Relaxed crystal structures

IrCuGa2 (P4/mmm), relaxed in r2SCAN:
{"group": "P4/mmm", "cell": {"a": 3.075, "c": 5.734}, "sites": [["Ir", "1a", 0, 0, 0], ["Cu", "1b", 0, 0, 0.5], ["Ga", "2h", 0.5, 0.5, 0.2594]]}

IrCuGa2 (Cmme), relaxed in r2SCAN:
{"group": "Cmme", "cell": {"a": 5.078, "b": 8.149, "c": 5.249}, "sites": [["Ir", "4g", 0, 0.25, 0.3141], ["Cu", "4a", 0.25, 0, 0], ["Ga", "4b", 0.25, 0, 0.5], ["Ga", "4g", 0, 0.25, 0.8297]]}

RhIrCu2 (P4mm), relaxed in r2SCAN:
{"group": "P4mm", "cell": {"a": 2.699, "c": 7.042}, "sites": [["Ir", "1a", 0, 0, 0], ["Rh", "1b", 0.5, 0.5, 0.2576], ["Cu", "1a", 0, 0, 0.5145], ["Cu", "1b", 0.5, 0.5, 0.7412]]}

RhIrCu2 (P4/nmm), relaxed in r2SCAN:
{"group": "P4/nmm", "origin": 2, "cell": {"a": 2.706, "c": 13.906}, "sites": [["Ir", "2c", 0.25, 0.25, 0.0689], ["Rh", "2c", 0.25, 0.25, 0.7966], ["Cu", "2c", 0.25, 0.25, 0.3309], ["Cu", "2c", 0.25, 0.25, 0.5566]]}

IrCu2Zn (P4/nmm), relaxed in r2SCAN:
{"group": "P4/nmm", "origin": 2, "cell": {"a": 2.72, "c": 13.723}, "sites": [["Ir", "2c", 0.25, 0.25, 0.0674], ["Zn", "2c", 0.25, 0.25, 0.7967], ["Cu", "2c", 0.25, 0.25, 0.3277], ["Cu", "2c", 0.25, 0.25, 0.5571]]}

IrCu2Zn (C2/m), relaxed in r2SCAN:
{"group": "C2/m", "cell": {"a": 4.589, "b": 7.98, "c": 8.575, "beta": 101.09}, "sites": [["Ir", "2a", 0, 0, 0], ["Ir", "4g", 0, 0.3318, 0], ["Zn", "4i", 0.7605, 0, 0.2542], ["Cu", "8j", 0.757, 0.3335, 0.2575], ["Zn", "2d", 0, 0.5, 0.5], ["Cu", "4h", 0, 0.1676, 0.5]]}

IrCu2Zn (R3m), relaxed in r2SCAN:
{"group": "R3m", "cell": {"a": 2.674, "c": 24.928}, "sites": [["Ir", "3a", 0, 0, 0], ["Zn", "3a", 0, 0, 0.7528], ["Cu", "3a", 0, 0, 0.5016], ["Cu", "3a", 0, 0, 0.2477]]}

RuIrCu2 (P-3m1), relaxed in r2SCAN:
{"group": "P-3m1", "cell": {"a": 2.667, "c": 16.836}, "sites": [["Ir", "2d", "1/3", "2/3", 0.0692], ["Ru", "2c", 0, 0, 0.1958], ["Cu", "2d", "1/3", "2/3", 0.323], ["Cu", "2d", "1/3", "2/3", 0.5591]]}

IrCu2Zn (P4/mmm), relaxed in r2SCAN:
{"group": "P4/mmm", "cell": {"a": 3.658, "c": 3.767}, "sites": [["Ir", "1a", 0, 0, 0], ["Cu", "2e", 0, 0.5, 0.5], ["Zn", "1c", 0.5, 0.5, 0]]}

IrCu2Zn (Cmcm), relaxed in r2SCAN:
{"group": "Cmcm", "cell": {"a": 5.143, "b": 9.268, "c": 4.234}, "sites": [["Ir", "4c", 0, 0.3261, 0.25], ["Zn", "4c", 0, 0.8343, 0.25], ["Cu", "8g", 0.2543, 0.0767, 0.25]]}

IrCu2Zn (P21/m), no spin, relaxed in r2SCAN:
{"group": "P2_1/m", "cell": {"a": 5.104, "b": 4.185, "c": 5.159, "beta": 114.12}, "sites": [["Ir", "2e", 0.3615, 0.25, 0.6363], ["Zn", "2e", 0.8694, 0.25, 0.6674], ["Cu", "2e", 0.3296, 0.25, 0.1249], ["Cu", "2e", 0.83, 0.25, 0.1578]]}
